Relaxed structures from a DFT study of Cu on W's site at the 1/2⟨111⟩ edge dislocation in W (Im-3m)

They can include metastable forms and reference structures, such as a clean host or a free molecule. Learned potentials proposed many of the starting structures, and made any amorphous part.

The defect in the dipole's cell (CuW608), relaxed in PBEsol with the first 430 atoms held:
609
Lattice="39.8148 0 0 0.4843 31.2347 -2.5757 0 0 7.7272" pbc="T T T"
W 0.711 15.689 -1.291
W 3.355 15.82 -1.294
W 16.659 15.759 -1.286
W 6.01 15.929 -1.294
W 14.012 15.882 -1.284
W 8.679 15.984 -1.291
W 11.351 15.967 -1.287
W 27.293 19.743 -1.307
W 29.903 19.706 -1.28
W 32.508 19.807 -1.268
W 24.691 19.888 -1.308
W 22.074 20.048 -1.298
W 35.114 19.969 -1.275
W 37.748 20.111 -1.284
W 0.592 20.234 -1.29
W 19.429 20.182 -1.291
W 3.272 20.339 -1.292
W 16.762 20.297 -1.286
W 5.967 20.417 -1.292
W 11.377 20.444 -1.288
W 14.076 20.389 -1.286
W 8.672 20.455 -1.29
W 28.317 24.322 -1.302
W 25.301 24.433 -1.316
W 34.634 24.493 -1.264
W 22.467 24.559 -1.307
W 37.432 24.606 -1.277
W 0.388 24.712 -1.285
W 19.688 24.675 -1.297
W 3.152 24.807 -1.289
W 16.925 24.777 -1.291
W 5.909 24.88 -1.291
W 8.663 24.918 -1.29
W 11.415 24.911 -1.289
W 14.168 24.861 -1.289
W 28.538 28.661 -1.29
W 31.413 28.692 -1.287
W 25.661 28.755 -1.287
W 34.294 28.822 -1.287
W 22.781 28.905 -1.29
W 19.92 29.047 -1.291
W 37.164 28.962 -1.287
W 40.011 29.091 -1.287
W 3.028 29.21 -1.289
W 17.08 29.177 -1.29
W 5.849 29.31 -1.29
W 14.257 29.289 -1.29
W 8.653 29.368 -1.291
W 11.45 29.361 -1.29
W 31.744 24.36 -1.244
W 5.374 9.097 -0.057
W 7.901 9.272 -0.063
W 26.541 22.045 -0.076
W 0.574 0.068 -0.001
W 17.627 0.074 -0.002
W 3.426 0.197 -0.001
W 14.772 0.211 -0.003
W 6.273 0.311 -0.003
W 11.928 0.324 0
W 9.102 0.365 -0.002
W 37.372 4.295 -0.003
W 0.37 4.408 -0.006
W 3.21 4.536 -0.01
W 14.991 4.553 0.006
W 6.105 4.687 -0.01
W 12.079 4.715 -0.001
W 9.093 4.819 0
W 37.193 8.722 -0.002
W 39.901 8.827 -0.008
W 2.76 8.949 -0.023
W 10.375 9.293 0.041
W 37.052 13.234 0.002
W 39.701 13.363 0
W 2.523 13.502 -0.004
W 5.157 13.643 -0.005
W 7.801 13.742 -0.004
W 13.098 13.666 0.002
W 10.452 13.753 0
W 31.679 17.526 0.002
W 34.318 17.644 0.003
W 36.952 17.787 0.001
W 18.472 17.949 0.001
W 39.592 17.923 -0.003
W 2.43 18.047 -0.005
W 5.097 18.148 -0.005
W 15.82 18.071 0.002
W 7.779 18.21 -0.003
W 10.468 18.217 0
W 13.151 18.166 0.002
W 29.042 21.943 -0.008
W 23.981 22.227 -0.038
W 34.084 22.199 0.041
W 36.724 22.337 0.015
W 21.334 22.366 -0.014
W 18.644 22.481 -0.005
W 39.41 22.452 0.003
W 2.308 22.552 -0.002
W 5.031 22.632 -0.004
W 15.933 22.578 -0.001
W 7.758 22.681 -0.003
W 10.486 22.687 -0.001
W 13.212 22.651 0
W 27.516 26.477 0.012
W 30.499 26.459 -0.01
W 24.566 26.638 -0.007
W 33.462 26.607 0.008
W 21.699 26.785 -0.009
W 36.336 26.751 0.008
W 18.875 26.91 -0.005
W 39.164 26.873 0.003
W 2.158 26.983 0
W 16.072 27.02 -0.002
W 4.952 27.076 -0.002
W 7.733 27.134 -0.003
W 10.508 27.145 -0.002
W 13.285 27.104 -0.001
W 33.269 30.965 0
W 36.119 31.087 -0.002
W 38.972 31.217 -0.001
W 12.895 9.13 0.063
W 31.534 22.019 0.076
W 7.845 6.914 1.249
W 36.509 2.071 1.286
W 39.346 2.193 1.285
W 2.385 2.325 1.284
W 13.895 2.44 1.286
W 5.261 2.468 1.286
W 8.141 2.579 1.282
W 11.014 2.568 1.288
W 36.365 6.465 1.286
W 39.13 6.564 1.281
W 2.091 6.674 1.271
W 4.908 6.789 1.259
W 14.248 6.765 1.31
W 11.331 6.902 1.325
W 36.219 10.936 1.29
W 38.894 11.047 1.287
W 1.731 11.175 1.279
W 4.355 11.326 1.27
W 14.775 11.3 1.302
W 6.958 11.479 1.267
W 9.565 11.543 1.288
W 12.173 11.461 1.306
W 36.124 15.464 1.291
W 38.766 15.598 1.287
W 1.592 15.734 1.284
W 14.896 15.844 1.292
W 4.239 15.86 1.281
W 12.24 15.945 1.29
W 6.899 15.955 1.283
W 9.57 15.986 1.287
W 28.16 19.714 1.275
W 30.771 19.728 1.302
W 25.556 19.831 1.266
W 33.374 19.86 1.307
W 22.949 19.998 1.275
W 35.988 20.02 1.298
W 20.313 20.139 1.283
W 38.631 20.154 1.289
W 1.483 20.271 1.284
W 17.653 20.261 1.288
W 4.169 20.369 1.283
W 6.868 20.435 1.285
W 12.278 20.431 1.289
W 14.973 20.361 1.29
W 9.574 20.457 1.287
W 29.625 24.324 1.299
W 26.275 24.381 1.25
W 32.724 24.407 1.321
W 23.402 24.52 1.266
W 35.573 24.531 1.308
W 20.612 24.637 1.277
W 38.357 24.643 1.295
W 1.309 24.746 1.289
W 17.845 24.745 1.283
W 4.072 24.835 1.286
W 15.086 24.836 1.286
W 6.828 24.898 1.285
W 9.58 24.921 1.286
W 12.332 24.899 1.287
W 26.622 28.713 1.289
W 29.496 28.659 1.29
W 32.372 28.73 1.287
W 23.739 28.855 1.287
W 35.253 28.87 1.289
W 20.871 29.001 1.285
W 38.115 29.006 1.289
W 1.141 29.131 1.288
W 18.025 29.135 1.285
W 3.97 29.246 1.286
W 6.786 29.336 1.285
W 12.383 29.343 1.285
W 15.196 29.255 1.286
W 9.586 29.374 1.285
W 3.644 8.994 2.544
W 6.228 9.16 2.504
W 8.746 9.3 2.54
W 27.375 21.99 2.507
W 24.843 22.174 2.525
W 18.579 0.028 2.575
W 1.525 0.112 2.575
W 4.377 0.238 2.574
W 15.724 0.166 2.573
W 7.218 0.338 2.571
W 12.874 0.291 2.574
W 10.042 0.362 2.574
W 35.505 4.226 2.575
W 38.308 4.331 2.572
W 1.313 4.449 2.568
W 4.167 4.583 2.566
W 7.089 4.737 2.574
W 13.058 4.661 2.581
W 10.076 4.81 2.566
W 38.098 8.755 2.572
W 0.982 8.865 2.564
W 13.754 9.07 2.625
W 11.222 9.255 2.642
W 37.936 13.276 2.577
W 0.766 13.408 2.574
W 3.401 13.55 2.571
W 13.976 13.623 2.578
W 6.037 13.683 2.571
W 11.336 13.732 2.577
W 8.685 13.758 2.573
W 32.56 17.559 2.578
W 35.196 17.692 2.578
W 37.831 17.834 2.575
W 19.353 17.905 2.576
W 0.66 17.966 2.572
W 16.705 18.033 2.577
W 3.317 18.084 2.57
W 14.043 18.138 2.578
W 5.99 18.174 2.571
W 8.675 18.219 2.573
W 11.364 18.205 2.576
W 29.852 21.943 2.608
W 32.369 22.081 2.645
W 34.953 22.248 2.605
W 22.222 22.323 2.556
W 19.544 22.444 2.569
W 37.614 22.377 2.585
W 0.498 22.487 2.577
W 16.838 22.548 2.574
W 3.215 22.581 2.572
W 14.12 22.63 2.576
W 5.939 22.653 2.572
W 8.667 22.688 2.573
W 11.395 22.68 2.575
W 28.518 26.434 2.583
W 31.505 26.505 2.575
W 25.536 26.583 2.568
W 22.649 26.739 2.566
W 34.427 26.659 2.583
W 37.282 26.793 2.581
W 19.814 26.871 2.57
W 40.102 26.911 2.577
W 3.09 27.016 2.574
W 17.005 26.986 2.572
W 5.88 27.1 2.573
W 8.658 27.144 2.573
W 11.433 27.137 2.574
W 14.212 27.08 2.574
W 34.218 31.004 2.575
W 37.07 31.13 2.574
W 3.022 6.712 3.841
W 5.87 6.835 3.829
W 5.223 11.382 3.842
W 7.826 11.514 3.846
W 26.424 19.783 3.842
W 23.821 19.945 3.847
W 27.263 24.342 3.824
W 24.346 24.479 3.839
W 21.538 24.598 3.849
W 34.625 1.996 3.863
W 37.454 2.111 3.861
W 0.48 2.236 3.86
W 3.342 2.372 3.86
W 14.856 2.39 3.862
W 6.223 2.512 3.862
W 11.973 2.532 3.86
W 9.099 2.584 3.859
W 37.286 6.497 3.86
W 0.238 6.599 3.854
W 8.96 6.919 3.85
W 12.319 6.864 3.899
W 37.113 10.971 3.865
W 39.78 11.088 3.86
W 2.609 11.222 3.852
W 13.041 11.413 3.883
W 10.437 11.53 3.874
W 34.358 15.382 3.868
W 37.005 15.508 3.865
W 39.646 15.643 3.862
W 2.473 15.778 3.858
W 15.778 15.802 3.867
W 5.124 15.897 3.857
W 13.127 15.916 3.867
W 7.788 15.974 3.86
W 10.46 15.981 3.864
W 29.031 19.7 3.86
W 31.639 19.763 3.882
W 34.242 19.916 3.879
W 21.195 20.095 3.856
W 36.866 20.067 3.87
W 18.542 20.222 3.863
W 39.518 20.195 3.863
W 2.377 20.306 3.859
W 15.868 20.331 3.865
W 5.068 20.395 3.859
W 7.77 20.447 3.861
W 13.178 20.412 3.865
W 10.476 20.453 3.863
W 30.748 24.329 3.899
W 33.686 24.453 3.89
W 36.505 24.568 3.879
W 18.767 24.71 3.857
W 39.28 24.678 3.868
W 2.231 24.778 3.863
W 16.005 24.808 3.861
W 4.99 24.859 3.861
W 7.746 24.911 3.861
W 10.498 24.919 3.862
W 13.25 24.882 3.862
W 27.58 28.676 3.862
W 30.454 28.664 3.868
W 24.7 28.804 3.863
W 33.333 28.774 3.864
W 36.209 28.917 3.865
W 21.824 28.954 3.861
W 39.063 29.049 3.864
W 18.971 29.092 3.86
W 2.086 29.171 3.863
W 16.137 29.217 3.861
W 4.91 29.28 3.861
W 13.319 29.319 3.861
W 7.72 29.356 3.861
W 10.518 29.371 3.861
W 16.676 0.12 5.149
W 5.325 0.277 5.149
W 13.822 0.253 5.149
W 8.161 0.356 5.148
W 36.438 4.259 5.149
W 39.246 4.369 5.146
W 2.259 4.491 5.142
W 5.133 4.634 5.141
W 11.078 4.768 5.137
W 39.001 8.79 5.146
W 1.873 8.905 5.135
W 4.513 9.043 5.108
W 7.064 9.223 5.073
W 1.645 13.455 5.149
W 4.278 13.598 5.146
W 6.918 13.717 5.147
W 38.711 17.879 5.149
W 1.544 18.008 5.147
W 4.206 18.118 5.146
W 6.884 18.195 5.147
W 28.222 21.951 5.107
W 25.703 22.115 5.086
W 23.107 22.277 5.124
W 20.442 22.406 5.141
W 17.742 22.515 5.148
W 4.122 22.608 5.147
W 6.848 22.669 5.148
W 29.501 26.424 5.149
W 23.604 26.691 5.143
W 20.755 26.829 5.144
W 17.939 26.949 5.147
W 6.806 27.119 5.148
W 9.583 27.148 5.149
W 15.141 27.052 5.149
W 39.438 0.025 5.15
W 2.475 0.155 5.151
W 10.984 0.347 5.151
W 14.028 4.606 5.156
W 8.095 4.783 5.159
W 12.057 9.2 5.225
W 9.556 9.3 5.156
W 36.167 13.195 5.154
W 38.819 13.319 5.152
W 14.854 13.577 5.154
W 12.218 13.703 5.154
W 9.568 13.762 5.15
W 33.439 17.599 5.154
W 36.074 17.739 5.153
W 17.589 17.992 5.153
W 14.932 18.106 5.154
W 9.572 18.221 5.15
W 12.259 18.189 5.153
W 30.696 21.97 5.212
W 33.223 22.145 5.207
W 35.836 22.293 5.172
W 38.511 22.415 5.157
W 1.403 22.52 5.151
W 15.027 22.606 5.151
W 9.577 22.69 5.15
W 12.304 22.668 5.151
W 26.515 26.529 5.15
W 32.489 26.555 5.159
W 35.384 26.706 5.16
W 38.225 26.834 5.155
W 1.223 26.947 5.152
W 4.022 27.047 5.15
W 12.358 27.123 5.15
W 32.322 30.931 5.152
W 35.168 31.045 5.15
W 38.021 31.173 5.15
W 35.567 2.032 6.438
W 38.399 2.151 6.436
W 1.431 2.28 6.436
W 15.814 2.339 6.439
W 4.301 2.42 6.437
W 12.933 2.49 6.436
W 7.182 2.55 6.436
W 10.057 2.582 6.439
W 38.208 6.53 6.435
W 1.163 6.636 6.426
W 3.961 6.749 6.413
W 6.849 6.882 6.393
W 38.005 11.008 6.439
W 0.849 11.131 6.433
W 3.483 11.273 6.424
W 6.089 11.435 6.417
W 8.694 11.537 6.429
W 35.241 15.422 6.443
W 37.886 15.553 6.44
W 13.293 6.811 6.466
W 10.273 6.922 6.451
W 13.906 11.357 6.457
W 11.304 11.501 6.455
W 19.299 15.62 -1.288
W 26.24 4.125 0.003
W 29.004 4.104 -0.002
W 31.787 4.124 0.002
W 23.456 4.196 0.002
W 34.572 4.196 0
W 20.662 4.299 0.002
W 17.843 4.416 0.005
W 23.59 8.639 -0.034
W 26.292 8.575 0.003
W 29.009 8.553 0.007
W 31.742 8.574 0
W 34.472 8.634 0.003
W 20.86 8.728 0.004
W 18.158 8.838 0.006
W 15.491 8.967 0.027
W 26.338 13.05 -0.003
W 29.016 13.014 -0.004
W 31.709 13.046 0.003
W 23.665 13.135 -0.005
W 34.388 13.123 0.003
W 21.01 13.248 -0.005
W 18.366 13.383 -0.002
W 15.732 13.527 0.002
W 26.378 17.538 -0.004
W 29.027 17.48 -0.001
W 23.743 17.666 -0.004
W 21.111 17.812 -0.002
W 27.61 30.898 -0.002
W 30.434 30.887 0.002
W 24.774 30.993 0.001
W 21.921 31.125 0
W 25.277 1.929 1.288
W 28.077 1.874 1.288
W 30.874 1.889 1.287
W 22.459 2.029 1.289
W 33.684 1.962 1.288
W 19.626 2.154 1.29
W 16.771 2.291 1.288
W 28.098 6.328 1.287
W 30.846 6.334 1.289
W 22.594 6.44 1.292
W 25.347 6.366 1.289
W 33.603 6.384 1.289
W 19.834 6.535 1.292
W 17.061 6.647 1.3
W 25.418 10.828 1.283
W 28.118 10.787 1.285
W 30.821 10.794 1.289
W 33.525 10.846 1.291
W 22.73 10.912 1.285
W 20.058 11.02 1.286
W 17.404 11.148 1.292
W 25.47 15.324 1.282
W 28.135 15.26 1.285
W 30.807 15.268 1.288
W 33.472 15.345 1.292
W 22.818 15.44 1.282
W 20.178 15.575 1.286
W 17.54 15.713 1.29
W 27.162 4.109 2.575
W 29.934 4.103 2.577
W 32.714 4.144 2.577
W 24.384 4.168 2.574
W 21.601 4.267 2.58
W 18.784 4.375 2.579
W 15.948 4.506 2.583
W 24.477 8.616 2.572
W 27.18 8.564 2.607
W 29.924 8.555 2.573
W 32.653 8.59 2.58
W 21.769 8.696 2.569
W 35.379 8.661 2.576
W 19.058 8.8 2.581
W 16.377 8.921 2.592
W 27.23 13.035 2.572
W 29.916 13.02 2.577
W 24.552 13.101 2.569
W 32.604 13.067 2.578
W 21.897 13.204 2.574
W 35.278 13.158 2.579
W 19.246 13.338 2.572
W 16.609 13.478 2.577
W 27.261 17.509 2.572
W 29.912 17.483 2.576
W 24.621 17.618 2.571
W 21.989 17.764 2.573
W 28.552 30.883 2.576
W 31.376 30.905 2.578
W 25.721 30.954 2.576
W 22.873 31.08 2.577
W 20.017 31.218 2.575
W 26.211 1.906 3.865
W 29.008 1.872 3.864
W 31.808 1.908 3.863
W 23.4 1.992 3.865
W 20.572 2.112 3.865
W 17.726 2.244 3.865
W 26.265 6.342 3.858
W 29.012 6.326 3.865
W 31.763 6.347 3.865
W 23.536 6.436 3.88
W 34.524 6.407 3.864
W 20.755 6.499 3.866
W 17.988 6.609 3.873
W 15.195 6.724 3.884
W 26.317 10.815 3.855
W 29.016 10.782 3.864
W 31.722 10.806 3.865
W 23.641 10.857 3.872
W 34.425 10.873 3.866
W 20.947 10.985 3.86
W 18.286 11.103 3.866
W 15.65 11.246 3.875
W 26.355 15.294 3.859
W 29.024 15.254 3.861
W 31.696 15.286 3.866
W 23.7 15.398 3.858
W 21.058 15.529 3.86
W 18.42 15.667 3.864
W 22.661 8.667 5.147
W 25.444 13.072 5.147
W 22.777 13.172 5.145
W 20.127 13.293 5.148
W 28.143 17.488 5.149
W 25.499 17.576 5.147
W 22.866 17.715 5.147
W 25.312 4.146 5.152
W 28.088 4.1 5.154
W 30.859 4.111 5.153
W 22.526 4.226 5.15
W 33.642 4.168 5.151
W 19.724 4.336 5.154
W 16.898 4.46 5.159
Cu 25.39 8.589 5.153
W 28.115 8.554 5.154
W 30.835 8.562 5.155
W 33.563 8.611 5.153
W 36.286 8.691 5.152
W 19.956 8.762 5.152
W 17.265 8.878 5.164
W 14.618 9.017 5.187
W 28.126 13.025 5.152
W 30.813 13.03 5.153
W 33.497 13.093 5.154
W 17.487 13.43 5.151
W 30.795 17.499 5.153
W 20.233 17.859 5.151
W 26.666 30.922 5.15
W 29.492 30.879 5.152
W 23.823 31.035 5.153
W 20.968 31.171 5.151
W 27.145 1.885 6.44
W 29.942 1.877 6.44
W 32.745 1.933 6.439
W 24.34 1.961 6.44
W 21.518 2.07 6.441
W 18.677 2.199 6.441
W 29.931 6.324 6.441
W 24.43 6.381 6.447
W 27.16 6.358 6.425
W 32.684 6.364 6.44
W 35.442 6.435 6.439
W 21.678 6.471 6.44
W 18.913 6.571 6.446
W 27.196 10.77 6.421
W 29.92 10.789 6.44
W 32.626 10.824 6.441
W 21.839 10.944 6.434
W 24.518 10.857 6.439
W 35.322 10.903 6.442
W 19.172 11.06 6.439
W 16.523 11.195 6.447
W 27.245 15.273 6.435
W 29.916 15.256 6.44
W 32.585 15.312 6.443
W 24.585 15.357 6.433
W 21.939 15.483 6.436
W 16.129 6.685 6.456

The defect in the perfect supercell (CuW215), relaxed in PBEsol with the first 40 atoms held:
216
Lattice="21.8559 0 0 10.9279 20.0759 3.8636 0 0 7.7272" pbc="T T T"
W 13.66 0 0
W 14.571 0 2.576
W 14.571 8.923 2.576
W 9.107 13.384 2.576
W 11.839 13.384 2.576
W 14.571 13.384 2.576
W 17.303 13.384 2.576
W 13.66 2.231 3.864
W 13.66 6.692 3.864
W 13.66 11.153 3.864
W 21.856 15.615 3.864
W 24.588 15.615 3.864
W 27.32 15.615 3.864
W 12.749 0 5.152
W 12.749 8.923 5.152
W 10.017 13.384 5.152
W 12.749 13.384 5.152
W 15.481 13.384 5.152
W 18.213 13.384 5.152
W 23.677 17.845 5.152
W 26.409 17.845 5.152
W 11.839 11.153 6.439
W 14.571 11.153 6.439
W 20.035 15.615 6.439
W 22.767 15.615 6.439
W 25.499 15.615 6.439
W 28.231 15.615 6.439
W 13.66 8.923 7.727
W 10.928 13.384 7.727
W 13.66 13.384 7.727
W 16.392 13.384 7.727
W 24.588 17.845 7.727
W 12.749 11.153 9.015
W 15.481 11.153 9.015
W 20.945 15.615 9.015
W 23.677 15.615 9.015
W 26.409 15.615 9.015
W 29.141 15.615 9.015
W 22.767 17.845 10.303
W 25.499 17.845 10.303
W 2.733 0.006 0.002
W 5.464 0.002 0.004
W 8.193 0.003 0.001
W 10.927 0.001 0
W 16.394 0.001 0
W 1.821 2.221 1.299
W 7.282 2.23 1.29
W 10.015 2.232 1.288
W 12.749 2.232 1.289
W 15.482 2.232 1.288
W 18.219 2.234 1.288
W 20.953 2.236 1.287
W 4.531 2.257 1.277
W 7.284 6.692 1.29
W 10.015 6.69 1.288
W 12.749 6.692 1.289
W 15.482 6.691 1.288
W 18.218 6.69 1.287
W 23.677 6.693 1.291
W 22.79 4.459 2.542
W 0.913 0.004 2.577
W 3.646 0.005 2.58
W 6.367 0.009 2.576
W 9.105 0.001 2.578
W 11.838 0.001 2.576
W 17.305 0.002 2.576
W 20.039 0.005 2.575
W 3.643 4.462 2.583
W 6.365 4.462 2.583
W 9.102 4.461 2.576
W 11.838 4.461 2.577
W 14.572 4.462 2.577
W 17.306 4.461 2.573
W 20.04 4.462 2.579
W 6.367 8.915 2.574
W 9.105 8.921 2.578
W 11.838 8.922 2.576
W 17.305 8.921 2.576
W 20.038 8.919 2.574
W 22.769 8.919 2.574
W 25.5 8.918 2.577
W 20.035 13.384 2.575
W 22.767 13.383 2.575
W 25.498 13.382 2.575
W 28.23 13.382 2.576
W 2.733 2.236 3.866
W 5.463 2.234 3.865
W 8.192 2.234 3.865
W 10.926 2.232 3.865
W 16.395 2.232 3.864
W 19.129 2.234 3.863
W 21.858 2.233 3.869
W 5.463 6.69 3.86
W 8.191 6.689 3.865
W 10.926 6.691 3.864
W 16.395 6.691 3.863
W 19.129 6.689 3.863
W 21.858 6.689 3.864
W 24.589 6.687 3.862
W 24.588 11.149 3.862
W 8.195 11.152 3.863
W 10.928 11.153 3.864
W 16.392 11.153 3.864
W 19.125 11.152 3.864
W 21.856 11.152 3.864
W 27.32 11.152 3.862
W 10.929 15.617 3.864
W 13.66 15.616 3.864
W 16.392 15.617 3.865
W 19.123 15.616 3.865
W 30.053 15.616 3.863
W 7.282 4.461 5.149
W 20.956 4.461 5.146
W 23.679 4.462 5.146
W 23.675 8.918 5.148
W 1.821 0.005 5.151
W 4.553 0.004 5.154
W 7.282 0.004 5.154
W 10.016 0.002 5.152
W 15.482 0.001 5.151
W 18.216 0.002 5.15
W 20.953 0.008 5.154
W 4.532 4.465 5.187
W 10.015 4.462 5.155
W 12.749 4.461 5.151
W 15.483 4.462 5.151
W 18.219 4.462 5.152
W 7.281 8.918 5.153
W 10.015 8.921 5.152
W 15.483 8.922 5.152
W 18.216 8.922 5.15
W 20.954 8.915 5.152
W 26.408 8.919 5.151
W 7.285 13.383 5.152
W 20.946 13.382 5.151
W 23.679 13.383 5.151
W 26.409 13.383 5.15
W 10.019 17.848 5.154
W 15.481 17.848 5.152
W 18.213 17.848 5.152
W 20.944 17.847 5.152
W 29.142 17.847 5.152
W 12.751 17.851 5.153
W 3.644 2.229 6.436
W 6.37 2.236 6.442
W 9.103 2.233 6.441
W 11.838 2.232 6.44
W 14.572 2.231 6.439
W 17.305 2.233 6.44
W 20.037 2.231 6.439
W 6.368 6.687 6.442
W 9.101 6.689 6.44
W 11.839 6.691 6.44
W 14.572 6.691 6.439
W 17.306 6.691 6.44
W 20.039 6.694 6.437
W 25.5 6.702 6.43
W 25.498 11.148 6.438
W 6.373 11.151 6.438
W 9.106 11.152 6.439
W 17.304 11.152 6.439
W 20.035 11.151 6.439
W 22.768 11.151 6.439
W 9.107 15.616 6.439
W 11.839 15.616 6.441
W 14.57 15.616 6.44
W 17.302 15.617 6.44
W 22.79 2.259 6.457
W 22.79 6.666 6.451
W 0.001 0.001 7.726
W 19.128 0.004 7.727
Cu 2.734 4.459 7.73
W 5.473 4.46 7.733
W 8.193 4.461 7.731
W 10.927 4.462 7.727
W 13.66 4.462 7.728
W 16.394 4.461 7.728
W 19.128 4.462 7.725
W 21.848 4.464 7.723
W 5.464 8.921 7.73
W 8.193 8.919 7.728
W 10.926 8.921 7.728
W 16.394 8.922 7.727
W 19.128 8.92 7.727
W 21.857 8.921 7.724
W 24.588 8.917 7.727
W 8.195 13.383 7.728
W 19.125 13.383 7.726
W 21.857 13.382 7.726
W 24.588 13.383 7.727
W 27.319 13.382 7.727
W 10.928 17.847 7.729
W 13.66 17.85 7.729
W 16.393 17.846 7.728
W 19.123 17.847 7.728
W 21.856 17.846 7.727
W 27.321 17.846 7.727
W 30.053 17.847 7.728
W 4.532 6.665 8.999
W 20.951 6.687 9.013
W 23.678 11.149 9.014
W 7.285 11.151 9.015
W 10.016 11.152 9.015
W 18.214 11.152 9.015
W 20.947 11.151 9.015
W 26.409 11.151 9.014
W 10.018 15.617 9.015
W 12.751 15.617 9.016
W 15.481 15.616 9.016
W 18.213 15.615 9.016
W 11.839 17.849 10.305
W 17.302 17.848 10.304
W 20.034 17.846 10.303
W 28.232 17.848 10.303
W 30.963 17.848 10.304
W 14.57 17.85 10.305
